Relaxed crystal structures

PrFe2P2 (I4/mmm), no spin, relaxed in r2SCAN:
{"group": "I4/mmm", "cell": {"a": 3.797, "c": 10.62}, "sites": [["Pr", "2a", 0, 0, 0], ["Fe", "4d", 0, 0.5, 0.25], ["P", "4e", 0, 0, 0.3509]]}

ThRu2SiP (P4/mmm), relaxed in r2SCAN:
{"group": "P4/mmm", "cell": {"a": 4.137, "c": 9.882}, "sites": [["Th", "1a", 0, 0, 0], ["Th", "1d", 0.5, 0.5, 0.5], ["Ru", "4i", 0, 0.5, 0.2563], ["Si", "2h", 0.5, 0.5, 0.1306], ["P", "2g", 0, 0, 0.3654]]}

ThFe2SiP (P4/mmm), relaxed in r2SCAN:
{"group": "P4/mmm", "cell": {"a": 3.988, "c": 9.784}, "sites": [["Th", "1a", 0, 0, 0], ["Th", "1d", 0.5, 0.5, 0.5], ["Fe", "4i", 0, 0.5, 0.255], ["Si", "2h", 0.5, 0.5, 0.1339], ["P", "2g", 0, 0, 0.3562]]}

ThRu2SiP (I4mm), relaxed in PBEsol:
{"group": "I4mm", "cell": {"a": 4.111, "c": 9.73}, "sites": [["Th", "2a", 0, 0, 0], ["Ru", "4b", 0, 0.5, 0.2547], ["P", "2a", 0, 0, 0.3726], ["Si", "2a", 0, 0, 0.6298]]}

ThRu2GeP (I4mm), relaxed in r2SCAN:
{"group": "I4mm", "cell": {"a": 4.169, "c": 9.988}, "sites": [["Th", "2a", 0, 0, 0], ["Ru", "4b", 0, 0.5, 0.2618], ["P", "2a", 0, 0, 0.3679], ["Ge", "2a", 0, 0, 0.6292]]}

ThTcRuP2 (I-4m2), relaxed in r2SCAN:
{"group": "I-4m2", "cell": {"a": 4.131, "c": 9.883}, "sites": [["Th", "2a", 0, 0, 0], ["Tc", "2c", 0, 0.5, 0.25], ["Ru", "2d", 0, 0.5, 0.75], ["P", "4e", 0, 0, 0.3641]]}

ThTcRuP2 (P4/nmm), relaxed in r2SCAN:
{"group": "P4/nmm", "origin": 1, "cell": {"a": 4.134, "c": 9.854}, "sites": [["Th", "2c", 0, 0.5, 0.2461], ["Tc", "2a", 0, 0, 0], ["Ru", "2b", 0, 0, 0.5], ["P", "2c", 0, 0.5, 0.8882], ["P", "2c", 0, 0.5, 0.6192]]}

ThTcRuP2 (P4/nmm), relaxed in r2SCAN:
{"group": "P4/nmm", "origin": 1, "cell": {"a": 4.222, "c": 9.419}, "sites": [["Th", "2c", 0, 0.5, 0.2565], ["Ru", "2a", 0, 0, 0], ["P", "2b", 0, 0, 0.5], ["P", "2c", 0, 0.5, 0.8721], ["Tc", "2c", 0, 0.5, 0.6203]]}

ThTcRuP2 (Pnma), relaxed in r2SCAN:
{"group": "Pnma", "cell": {"a": 8.763, "b": 3.967, "c": 10.283}, "sites": [["Th", "4c", 0.2391, 0.25, 0.319], ["Ru", "4c", 0.0376, 0.25, 0.5969], ["Tc", "4c", 0.0767, 0.25, 0.0413], ["P", "4c", 0.4793, 0.25, 0.6807], ["P", "4c", 0.3403, 0.25, 0.0495]]}
